Relaxed structures from a DFT study of these cases:
- a Ga dangling bond (backed by three N) with added H near the interface of SiO2 on GaN(1-100)
- a Ga dangling bond (backed by three N) near the interface of SiO2 on GaN(1-100)

They can include metastable forms and reference structures, such as a clean host or a free molecule. Learned potentials proposed many of the starting structures, and made any amorphous part.

A periodic cell (Ga80H5N80O70Si35, net moment 1 μB), relaxed in r2SCAN:
270
Lattice="12.7344 0 0 0 10.3688 0 -0.7418 0.9081 25.2844" pbc="T T T"
N 10.888 4.709 0.395
Ga 10.901 2.737 0.577
N 4.569 4.845 0.621
Ga 10.926 7.942 0.628
Ga 1.39 8.048 0.595
N 10.847 9.896 0.631
N 1.463 10.036 0.586
Ga 1.403 2.799 0.67
N 7.705 4.615 0.683
N 1.394 4.752 0.652
Ga 7.722 8.023 0.668
Ga 4.59 2.888 0.796
Ga 4.542 8.067 0.804
N 4.618 10.02 0.82
Ga 7.726 2.705 0.933
N 7.692 9.992 0.89
Ga 12.477 5.426 1.448
Ga 12.518 0.244 1.475
Ga 9.332 5.366 1.525
N 12.508 2.193 1.557
Ga 6.165 5.43 1.646
Ga 2.964 5.482 1.585
N 9.329 7.315 1.591
N 12.543 7.379 1.568
Ga 9.341 0.219 1.707
Ga 2.981 0.286 1.686
N 2.977 2.236 1.675
N 9.402 2.162 1.712
N 2.909 7.424 1.675
N 6.153 7.375 1.678
Ga 6.144 0.272 1.831
N 6.109 2.21 1.827
N 12.505 4.789 3.332
Ga 12.51 2.827 3.397
N 2.969 4.812 3.426
N 9.341 4.78 3.401
Ga 9.321 7.976 3.418
Ga 12.524 8.015 3.393
N 12.523 9.975 3.358
Ga 9.363 2.829 3.506
Ga 2.966 2.855 3.495
N 6.149 4.805 3.487
Ga 2.934 8.026 3.5
Ga 6.148 8.003 3.517
N 9.345 9.932 3.511
N 2.958 9.981 3.498
Ga 6.146 2.855 3.602
N 6.143 9.951 3.606
Ga 10.958 0.246 4.348
Ga 1.349 5.42 4.324
Ga 10.941 5.41 4.324
N 10.94 7.366 4.33
Ga 7.765 0.232 4.447
Ga 1.343 0.251 4.359
N 1.353 2.202 4.37
N 7.773 2.191 4.442
N 10.959 2.191 4.394
Ga 4.544 5.442 4.397
Ga 7.765 5.425 4.381
N 1.327 7.378 4.427
N 4.528 7.389 4.426
N 7.757 7.371 4.412
Ga 4.535 0.25 4.457
N 4.533 2.204 4.455
Ga 10.863 8.078 6.095
Ga 1.373 2.814 6.21
Ga 10.934 2.819 6.225
N 1.387 4.776 6.176
N 4.562 4.798 6.238
N 7.766 4.792 6.226
N 10.94 4.78 6.183
Ga 1.406 8.045 6.228
N 1.353 9.969 6.221
N 10.946 9.99 6.205
Ga 4.555 2.843 6.271
Ga 7.764 2.837 6.266
Ga 4.542 8.018 6.268
Ga 7.743 8.013 6.252
N 4.54 9.966 6.276
N 7.758 9.963 6.273
Ga -0.187 5.307 7.127
Ga 2.96 5.425 7.143
Ga 9.359 5.418 7.145
N 9.382 7.384 7.144
N 2.953 2.192 7.15
N 6.164 2.198 7.165
N 9.356 2.2 7.184
N 12.519 2.195 7.158
Ga 6.168 5.427 7.153
N 2.921 7.383 7.214
N 6.142 7.379 7.172
Ga 2.952 10.611 7.175
Ga 6.149 10.611 7.165
Ga 9.351 10.62 7.161
Ga 12.52 10.612 7.165
N 12.438 7.32 7.257
H 11.566 7.151 7.781
Ga -0.217 2.827 8.996
Ga 2.972 2.841 8.973
Ga 6.174 2.845 8.995
Ga 9.349 2.843 9.025
N -0.206 4.788 8.995
N 2.965 4.798 8.977
N 6.182 4.797 8.995
N 9.368 4.797 8.995
Ga 6.155 8.021 9.012
Ga 9.377 8.035 8.991
N -0.188 9.993 9.01
N 2.964 9.973 9.003
N 6.154 9.97 8.989
N 9.363 9.982 8.992
Ga 2.98 8.031 9.078
Ga -0.096 8.095 9.23
N 1.382 2.188 9.873
N 4.574 2.189 9.871
Ga 1.385 5.449 9.922
Ga 4.572 5.444 9.883
Ga 7.779 5.411 9.939
N 7.783 7.365 9.864
Ga 4.564 10.599 9.919
Ga 7.743 10.633 9.883
Ga 10.943 10.624 9.929
N 7.75 2.218 9.958
N 10.937 2.208 9.953
Ga 10.943 5.41 9.963
N 4.568 7.393 9.99
N 10.982 7.379 9.954
Ga 1.407 10.607 9.964
N 1.45 7.396 10.134
Ga 1.385 2.877 11.654
Ga 4.56 2.851 11.67
N 1.367 4.836 11.733
N 4.569 4.809 11.687
Ga 7.782 8.039 11.654
N 4.539 9.964 11.74
N 7.731 9.985 11.682
N 10.956 9.956 11.739
Ga 7.72 2.84 11.82
Ga 10.948 2.855 11.794
N 7.796 4.782 11.801
N 10.916 4.804 11.814
Ga 10.962 8.007 11.8
N 1.394 9.938 11.781
Ga 4.585 8.029 11.861
Ga 1.444 8.02 12.082
N 2.96 2.234 12.533
N -0.156 2.151 12.625
N 6.261 7.339 12.625
Ga 9.33 10.591 12.609
N 6.096 2.145 12.727
N 9.343 2.155 12.657
Ga 2.994 5.419 12.667
Ga 6.156 5.383 12.66
N 9.327 7.425 12.666
Ga -0.196 10.551 12.713
Ga 2.974 10.624 12.738
Ga 6.143 10.551 12.678
Ga -0.205 5.373 12.77
Ga 9.346 5.442 12.821
N -0.234 7.325 12.932
N 3.117 7.373 13.142
H 9.367 2.432 13.641
Si 2.903 2.871 14.177
O 6 4.416 14.192
O 2.889 4.458 14.17
O 6.104 9.542 14.203
O 9.174 9.781 14.206
H 2.898 10.287 14.214
Si 0.042 2.762 14.259
Si 5.766 2.843 14.332
O -0.19 4.343 14.273
Si 6.384 7.97 14.273
Si 9.226 8.185 14.275
O -0.218 9.617 14.29
Si 12.157 8.077 14.538
O 9.46 5.023 14.594
O 1.516 2.304 14.796
O 4.283 2.363 14.835
Si 3.649 7.479 14.919
O 7.84 7.604 14.911
O 5.228 7.08 14.973
O 10.612 7.755 14.964
O 11.655 1.918 15.06
O 6.692 2.148 15.423
O 3.697 8.921 15.704
O 0.176 7.38 15.777
O 2.867 6.447 15.881
Si 9.36 4.707 16.168
O 7.9 4.134 16.535
Si 11.371 2.29 16.604
O 10.38 3.533 16.607
Si 7.278 2.689 16.823
O 8.261 1.467 17.13
O 9.627 5.883 17.242
O 0.039 2.725 17.264
Si 3.905 9.179 17.308
O 10.789 1.029 17.426
Si 0.106 7.6 17.395
Si 2.796 6.428 17.513
O 0.405 9.182 17.576
O 2.804 10.313 17.672
O 1.252 6.604 17.965
O 3.639 7.727 17.996
O 5.299 9.646 18.015
O 6.29 2.917 18.062
Si 9.364 1.071 18.198
O 3.431 5.11 18.194
O 11.484 7.307 18.203
Si 1.439 10.006 18.49
Si 10.123 6.543 18.624
Si 0.427 2.52 18.817
O 9.03 10.019 18.807
O 0.815 0.983 19.081
O 1.631 3.492 19.132
O 8.936 7.507 19.142
O 9.396 2.237 19.325
O 4.136 2.781 19.361
Si 3.107 4.015 19.355
Si 5.724 2.549 19.519
Si 5.632 9.845 19.618
O 1.821 9.017 19.683
O 11.932 2.948 19.752
Si 8.555 8.896 19.847
O 6.039 1.017 19.879
O 10.437 5.594 19.924
O 6.941 8.977 20.059
Si 10.583 2.392 20.422
O 4.311 9.534 20.527
O 6.359 3.442 20.719
O 3.162 4.634 20.837
Si 2.907 8.758 20.829
O 10.891 0.905 20.943
O 3.268 7.202 20.872
O 8.158 5.335 21.141
O 5.476 5.858 21.218
O 9.425 9.089 21.218
Si 9.757 5.078 21.312
O 10.074 3.493 21.482
Si 6.678 4.805 21.525
Si 3.875 5.886 21.522
O 12.061 8.981 21.767
Si 10.716 9.907 21.787
O 2.069 9.128 22.151
O 10.343 5.767 22.692
Si 0.585 9.282 22.784
O 6.686 4.683 23.149
O 3.47 5.814 23.1
O 0.321 10.871 23.1
O 10.533 10.429 23.3
O 2.632 0.897 23.831
O 8.21 11.051 23.809
O 8.261 6.61 23.927
O 5.426 11.085 23.875
Si 9.868 6.471 24.082
O 5.622 6.829 24.119
O 0.542 8.423 24.149
Si 1.097 1.292 24.246
Si 6.889 5.857 24.236
Si 9.744 1.042 24.271
O 10.092 2.607 24.348
O 10.432 7.933 24.346
O 0.786 2.855 24.351
Si 4.031 6.636 24.361
H 7.015 8.744 24.444
Si 6.86 1.181 24.532
Si 4.03 1.311 24.492
O 4.075 2.907 24.536
O 3.468 8.116 24.519
O 6.957 2.753 24.651
H 0.689 6.001 24.971

A periodic cell (Ga80H5N80O70Si35, net moment 1 μB), relaxed in r2SCAN:
270
Lattice="12.7344 0 0 0 10.3688 0 -0.7418 0.9081 25.2844" pbc="T T T"
N 10.892 4.697 0.397
Ga 10.906 2.724 0.581
N 4.576 4.837 0.616
Ga 10.929 7.928 0.62
Ga 1.395 8.034 0.588
N 10.851 9.883 0.633
N 1.466 10.025 0.588
Ga 1.405 2.787 0.674
N 7.706 4.599 0.681
N 1.398 4.739 0.653
Ga 7.723 8.012 0.65
Ga 4.595 2.88 0.793
Ga 4.558 8.059 0.776
N 4.626 10.013 0.813
Ga 7.73 2.692 0.937
N 7.696 9.981 0.888
Ga 12.481 5.414 1.449
Ga 12.521 0.228 1.482
Ga 9.33 5.354 1.519
N 12.512 2.179 1.561
Ga 6.17 5.422 1.643
Ga 2.971 5.473 1.577
N 9.321 7.303 1.569
N 2.933 7.414 1.635
N 12.545 7.365 1.552
Ga 9.345 0.206 1.709
Ga 2.989 0.277 1.68
N 9.406 2.149 1.713
N 2.983 2.226 1.671
N 6.16 7.366 1.671
Ga 6.149 0.26 1.83
N 6.111 2.2 1.828
N 12.504 4.773 3.33
Ga 12.51 2.81 3.402
N 2.98 4.797 3.414
N 9.335 4.762 3.392
Ga 9.316 7.964 3.399
Ga 12.528 7.989 3.385
N 12.527 9.954 3.361
Ga 2.969 2.843 3.492
Ga 9.368 2.812 3.508
N 6.151 4.796 3.485
Ga 2.965 8.02 3.454
Ga 6.156 7.994 3.513
N 9.344 9.921 3.511
N 2.97 9.976 3.489
Ga 6.148 2.847 3.603
N 6.147 9.943 3.606
Ga 1.359 5.414 4.311
Ga 10.933 5.403 4.312
N 1.386 7.366 4.324
N 10.912 7.353 4.282
Ga 1.349 0.234 4.358
Ga 10.963 0.21 4.364
N 1.357 2.185 4.364
N 7.775 2.182 4.445
N 10.96 2.16 4.394
Ga 4.545 5.436 4.394
Ga 7.767 5.416 4.381
N 4.54 7.383 4.42
N 7.76 7.362 4.411
Ga 4.539 0.242 4.457
Ga 7.769 0.222 4.45
N 4.536 2.197 4.457
Ga 1.419 8.011 6.143
Ga 10.873 8.008 6.099
Ga 1.371 2.797 6.206
Ga 10.928 2.79 6.224
N 1.391 4.743 6.156
N 10.903 4.733 6.159
N 4.557 4.796 6.238
N 7.759 4.786 6.227
N 1.364 9.96 6.213
N 10.947 9.952 6.22
Ga 4.55 2.841 6.273
Ga 7.766 2.831 6.269
Ga 4.543 8.013 6.268
Ga 7.751 8.007 6.254
N 4.542 9.964 6.278
N 7.758 9.958 6.277
N 12.5 7.217 6.723
Ga 12.512 5.318 7.061
Ga 2.942 5.429 7.134
Ga 9.36 5.418 7.144
N 2.953 2.187 7.155
N 6.161 2.2 7.166
N 9.35 2.186 7.191
N 12.517 2.175 7.16
Ga 6.163 5.429 7.15
N 2.932 7.386 7.205
N 6.146 7.38 7.171
N 9.371 7.375 7.155
Ga -0.209 10.574 7.188
Ga 2.944 10.603 7.173
Ga 6.149 10.611 7.165
Ga 9.361 10.601 7.166
H -0.188 7.53 7.725
Ga -0.223 2.85 8.986
Ga 2.963 2.86 8.97
Ga 6.167 2.852 8.995
Ga 9.343 2.857 9.024
N -0.215 4.83 8.96
N 2.95 4.819 8.975
N 6.174 4.806 8.995
N 9.364 4.809 8.996
Ga 6.153 8.028 9.012
Ga 9.4 8.035 8.998
N 2.95 9.986 9.011
N 6.149 9.979 8.991
N 9.363 9.989 9.005
Ga 2.945 8.041 9.082
N -0.203 10.051 9.074
Ga -0.102 8.139 9.422
N 1.378 2.223 9.877
N 4.565 2.202 9.869
Ga 7.775 5.428 9.936
Ga 1.368 5.484 9.927
Ga 4.56 5.463 9.877
N 7.781 7.381 9.87
Ga 4.554 10.608 9.916
Ga 7.74 10.639 9.886
N 7.743 2.228 9.956
N 10.928 2.244 9.961
Ga 10.942 5.441 9.958
N 4.562 7.411 9.984
N 10.94 7.396 10.043
Ga 1.405 10.641 9.988
Ga 10.926 10.66 9.956
N 1.499 7.413 10.266
Ga 1.375 2.898 11.66
Ga 4.55 2.869 11.666
N 1.349 4.848 11.737
N 4.558 4.828 11.683
Ga 7.775 8.053 11.662
N 4.529 9.977 11.739
N 7.723 10 11.689
Ga 7.711 2.856 11.816
Ga 10.939 2.883 11.801
N 7.787 4.799 11.798
N 10.909 4.827 11.817
N 1.386 9.966 11.812
N 10.94 9.982 11.77
Ga 4.575 8.042 11.86
Ga 10.932 8.032 11.861
Ga 1.462 8.045 12.154
N 2.954 2.254 12.535
N -0.166 2.175 12.63
N 6.25 7.354 12.633
Ga 9.314 10.614 12.63
N 6.086 2.161 12.721
N 9.331 2.178 12.661
Ga 2.98 5.439 12.661
Ga 6.147 5.4 12.656
N 9.299 7.441 12.708
Ga -0.207 10.575 12.737
Ga 6.131 10.564 12.678
Ga -0.216 5.397 12.779
Ga 9.337 5.458 12.827
Ga 2.973 10.648 12.751
N -0.246 7.348 12.967
N 3.124 7.385 13.172
H 9.35 2.465 13.643
Si 2.899 2.893 14.178
O 6.001 4.432 14.188
O 2.887 4.48 14.168
O 6.086 9.557 14.204
O 9.148 9.805 14.228
H 2.929 10.311 14.228
Si 0.036 2.785 14.262
Si 5.764 2.86 14.327
O -0.198 4.365 14.282
Si 6.371 7.985 14.285
Si 9.203 8.21 14.309
O -0.226 9.636 14.315
O 9.45 5.023 14.598
Si 12.143 8.098 14.567
O 1.512 2.328 14.796
O 4.281 2.387 14.836
Si 3.65 7.48 14.937
O 7.819 7.629 14.945
O 5.229 7.087 14.994
O 10.594 7.788 14.995
O 11.652 1.931 15.058
O 6.697 2.16 15.409
O 3.689 8.924 15.718
O 0.163 7.389 15.798
O 2.862 6.451 15.896
Si 9.357 4.707 16.174
O 7.9 4.133 16.549
Si 11.366 2.288 16.605
O 10.378 3.533 16.613
Si 7.272 2.688 16.819
O 8.246 1.46 17.131
O 9.631 5.885 17.243
O 0.035 2.713 17.268
Si 3.901 9.18 17.32
O 10.778 1.023 17.416
Si 0.1 7.605 17.416
Si 2.791 6.431 17.527
O 0.399 9.188 17.594
O 2.802 10.316 17.686
O 6.271 2.91 18.049
O 1.248 6.608 17.981
O 3.635 7.729 18.009
O 5.298 9.645 18.02
Si 9.355 1.062 18.193
O 3.427 5.11 18.201
O 11.479 7.312 18.224
Si 1.438 10.009 18.506
Si 10.12 6.539 18.631
Si 0.422 2.518 18.823
O 9.029 10.007 18.802
O 0.815 0.985 19.099
O 1.622 3.497 19.134
O 8.928 7.496 19.15
O 9.39 2.224 19.323
O 4.126 2.774 19.361
Si 3.1 4.011 19.357
Si 5.715 2.545 19.511
Si 5.633 9.843 19.623
O 1.821 9.014 19.693
O 11.922 2.946 19.752
Si 8.553 8.89 19.849
O 6.037 1.016 19.878
O 10.435 5.583 19.925
O 6.941 8.976 20.065
Si 10.575 2.383 20.42
O 4.314 9.531 20.533
O 6.357 3.442 20.706
O 3.16 4.627 20.839
Si 2.91 8.753 20.835
O 10.89 0.899 20.944
O 3.269 7.197 20.878
O 8.156 5.332 21.139
O 5.476 5.853 21.218
O 9.426 9.084 21.218
Si 9.754 5.067 21.312
O 10.062 3.481 21.482
Si 6.678 4.799 21.519
Si 3.876 5.878 21.522
O 12.064 8.976 21.763
Si 10.718 9.9 21.786
O 2.073 9.127 22.156
O 10.346 5.751 22.692
Si 0.586 9.275 22.781
O 6.689 4.665 23.142
O 3.473 5.797 23.1
O 0.322 10.864 23.102
O 10.538 10.419 23.301
O 2.635 0.894 23.832
O 8.216 11.043 23.81
O 8.265 6.591 23.929
O 5.432 11.081 23.87
Si 9.872 6.456 24.082
O 5.632 6.809 24.112
O 0.543 8.411 24.142
Si 1.099 1.284 24.248
Si 6.894 5.835 24.233
Si 9.75 1.033 24.273
O 10.433 7.92 24.336
O 10.099 2.597 24.351
O 0.786 2.846 24.353
Si 4.041 6.624 24.353
H 6.994 8.745 24.424
Si 6.865 1.173 24.531
Si 4.035 1.308 24.488
O 4.082 2.903 24.533
O 3.492 8.111 24.49
O 6.963 2.745 24.653
H 0.689 5.985 24.971

A periodic cell (Ga80H5N80O70Si35, charge -1), relaxed in r2SCAN:
270
Lattice="12.7344 0 0 0 10.3688 0 -0.7418 0.9081 25.2844" pbc="T T T"
N 10.88 4.727 0.4
Ga 10.892 2.754 0.585
N 4.557 4.857 0.623
Ga 7.692 8.039 0.622
Ga 10.915 7.955 0.634
Ga 1.371 8.06 0.607
N 10.833 9.913 0.627
N 1.449 10.051 0.586
Ga 1.388 2.812 0.68
N 7.694 4.629 0.68
N 1.382 4.765 0.663
Ga 4.575 2.901 0.802
Ga 4.523 8.078 0.793
N 4.603 10.034 0.808
Ga 7.713 2.72 0.934
N 7.673 10.009 0.869
Ga 12.504 0.254 1.491
Ga 9.319 5.387 1.532
Ga 12.469 5.448 1.473
N 9.284 7.332 1.532
N 12.496 2.206 1.561
Ga 6.155 5.446 1.647
Ga 2.951 5.493 1.598
N 12.532 7.399 1.576
Ga 9.32 0.237 1.696
Ga 2.968 0.295 1.69
N 2.965 2.246 1.677
N 9.388 2.18 1.706
N 2.9 7.435 1.667
N 6.137 7.389 1.653
Ga 6.13 0.284 1.822
N 6.096 2.223 1.822
N 12.5 4.805 3.343
Ga 12.504 2.846 3.407
N 2.964 4.816 3.429
N 9.332 4.797 3.402
Ga 9.281 7.995 3.372
Ga 12.497 8.018 3.434
N 12.505 9.986 3.361
Ga 2.951 2.86 3.504
Ga 9.353 2.853 3.506
N 6.142 4.816 3.481
Ga 2.92 8.027 3.505
Ga 6.132 8.016 3.496
N 2.949 9.984 3.492
N 9.317 9.954 3.486
Ga 6.136 2.868 3.601
N 6.128 9.965 3.59
N 10.861 7.378 4.242
Ga 10.928 0.278 4.336
Ga 10.936 5.446 4.345
Ga 1.33 0.237 4.372
Ga 7.752 0.248 4.441
N 1.343 2.192 4.367
N 7.761 2.206 4.437
N 10.948 2.23 4.384
Ga 1.344 5.424 4.351
Ga 4.54 5.45 4.401
Ga 7.759 5.447 4.38
N 1.335 7.377 4.43
N 4.529 7.395 4.409
N 7.73 7.39 4.387
Ga 4.524 0.257 4.452
N 4.525 2.211 4.451
Ga 10.845 8.103 6.083
Ga 1.37 2.79 6.217
Ga 10.943 2.825 6.236
N 1.409 4.732 6.18
N 4.575 4.791 6.234
N 7.774 4.802 6.217
N 10.979 4.803 6.212
Ga 7.727 8.027 6.237
N 1.363 9.953 6.219
N 10.867 10.085 6.167
Ga 4.55 2.843 6.273
Ga 7.761 2.856 6.263
Ga 1.457 7.999 6.279
Ga 4.585 8.027 6.256
N 4.544 9.977 6.265
N 7.733 9.98 6.261
Ga 2.97 5.432 7.142
Ga 6.179 5.434 7.147
Ga 9.378 5.448 7.14
N 9.3 7.387 7.126
H 12.179 7.522 7.096
Ga 12.486 10.546 7.14
Ga 9.324 0.28 7.151
N 2.959 2.176 7.155
N 6.162 2.206 7.164
N 9.341 2.232 7.189
N 12.518 2.158 7.162
Ga -0.139 5.305 7.207
N 3.06 7.379 7.207
N 6.155 7.379 7.169
Ga 2.945 10.593 7.171
Ga 6.141 10.62 7.16
N 0.33 7.133 7.584
Ga 9.405 8.017 8.95
Ga -0.219 2.772 9.003
Ga 2.967 2.828 8.971
Ga 6.174 2.842 8.993
Ga 9.35 2.845 9.025
N 2.969 4.786 8.981
N 6.187 4.794 8.992
N 9.371 4.796 8.995
Ga 6.171 8.014 9.004
N -0.194 9.936 9.006
N 2.968 9.947 9.002
N 6.154 9.967 8.985
N 9.356 9.973 8.979
N -0.207 4.706 9.057
Ga 2.991 7.997 9.073
Ga -0.072 8.003 9.234
N 1.39 2.148 9.878
N 4.575 2.177 9.871
Ga 1.386 5.442 9.93
Ga 4.575 5.436 9.879
Ga 7.787 5.414 9.93
N 7.797 7.365 9.865
Ga 4.56 10.584 9.912
Ga 7.748 10.62 9.875
Ga 10.946 10.585 9.911
N 7.747 2.21 9.957
N 10.925 2.171 9.957
Ga 10.948 5.394 9.96
N 4.592 7.383 9.999
N 10.981 7.353 9.966
Ga 1.397 10.561 9.951
N 1.502 7.378 10.223
Ga 1.387 2.854 11.647
Ga 7.791 8.029 11.648
Ga 4.561 2.841 11.664
N 1.374 4.809 11.746
N 4.573 4.799 11.689
N 10.956 9.937 11.737
N 4.542 9.952 11.74
N 7.732 9.975 11.681
Ga 7.723 2.831 11.812
Ga 10.948 2.837 11.784
N 7.798 4.773 11.798
N 10.914 4.785 11.823
Ga 10.966 7.988 11.79
N 1.398 9.927 11.79
Ga 4.594 8.016 11.858
Ga 1.462 8.005 12.095
N 2.965 2.223 12.536
N -0.157 2.134 12.626
N 6.27 7.33 12.633
Ga 9.335 10.577 12.599
N 6.098 2.137 12.726
N 9.342 2.141 12.655
Ga 2.995 5.405 12.669
Ga 6.161 5.374 12.655
N 9.331 7.413 12.673
Ga -0.196 10.533 12.705
Ga 6.145 10.541 12.671
Ga 2.975 10.613 12.734
Ga -0.202 5.355 12.766
Ga 9.35 5.431 12.815
N -0.23 7.308 12.94
N 3.137 7.358 13.161
H 9.365 2.417 13.638
Si 2.907 2.859 14.176
O 2.901 4.447 14.18
O 6.002 4.409 14.192
O 6.111 9.538 14.204
O 9.183 9.774 14.204
H 2.914 10.282 14.213
Si 0.045 2.749 14.253
Si 5.768 2.836 14.325
O -0.19 4.329 14.278
Si 6.394 7.965 14.276
Si 9.234 8.178 14.274
O -0.22 9.606 14.291
Si 12.158 8.063 14.532
O 9.446 5.022 14.599
O 1.519 2.295 14.798
O 4.288 2.352 14.838
Si 3.665 7.467 14.918
O 7.849 7.605 14.922
O 5.246 7.08 14.995
O 10.614 7.747 14.975
O 11.66 1.907 15.065
O 6.697 2.15 15.422
O 3.699 8.911 15.71
O 0.182 7.37 15.776
O 2.882 6.44 15.889
Si 9.353 4.707 16.169
Si 11.367 2.289 16.601
O 10.37 3.526 16.603
O 7.894 4.14 16.553
Si 7.269 2.694 16.823
O 8.249 1.472 17.144
O 0.028 2.731 17.271
O 9.629 5.877 17.25
Si 3.908 9.173 17.308
O 10.783 1.032 17.43
Si 0.111 7.594 17.389
Si 2.803 6.425 17.516
O 0.409 9.176 17.572
O 2.807 10.309 17.675
O 1.258 6.601 17.967
O 3.643 7.724 18.005
O 5.3 9.646 18.017
O 6.271 2.918 18.058
Si 9.361 1.083 18.204
O 3.436 5.107 18.202
O 11.491 7.304 18.202
Si 1.44 10.002 18.488
Si 10.126 6.548 18.625
Si 0.424 2.517 18.82
O 9.025 10.036 18.823
O 0.81 0.978 19.076
O 1.636 3.481 19.127
O 8.942 7.52 19.135
O 9.4 2.257 19.323
O 4.137 2.788 19.391
Si 3.104 4.018 19.364
Si 5.727 2.553 19.524
Si 5.632 9.848 19.619
O 1.822 9.013 19.682
O 11.94 2.949 19.767
O 6.044 1.019 19.877
O 10.44 5.608 19.933
Si 8.554 8.901 19.852
O 6.939 8.976 20.061
Si 10.581 2.403 20.427
O 4.308 9.547 20.527
O 6.376 3.443 20.718
O 3.135 4.65 20.84
Si 2.904 8.77 20.836
O 10.875 0.912 20.94
O 3.273 7.217 20.892
O 8.155 5.35 21.129
O 5.464 5.847 21.212
O 9.42 9.09 21.224
Si 9.754 5.092 21.319
O 10.071 3.507 21.483
Si 6.68 4.812 21.524
Si 3.866 5.89 21.532
O 12.055 8.997 21.77
Si 10.707 9.917 21.795
O 2.06 9.155 22.147
O 10.332 5.779 22.699
Si 0.577 9.303 22.79
O 6.697 4.696 23.144
O 3.46 5.81 23.105
O 0.307 10.892 23.1
O 10.519 10.449 23.3
O 2.615 0.921 23.823
O 8.198 11.081 23.797
O 8.253 6.63 23.926
O 5.408 11.118 23.855
Si 9.861 6.488 24.095
O 5.61 6.825 24.104
Si 6.886 5.869 24.239
O 0.54 8.444 24.15
Si 9.732 1.063 24.275
Si 1.081 1.31 24.253
O 10.081 2.627 24.347
O 10.43 7.95 24.341
O 0.77 2.873 24.353
Si 4.021 6.64 24.366
H 6.932 8.793 24.391
Si 6.843 1.204 24.52
Si 4.013 1.333 24.488
O 4.054 2.929 24.534
O 3.462 8.124 24.502
O 6.938 2.777 24.645
H 0.674 6.016 24.983
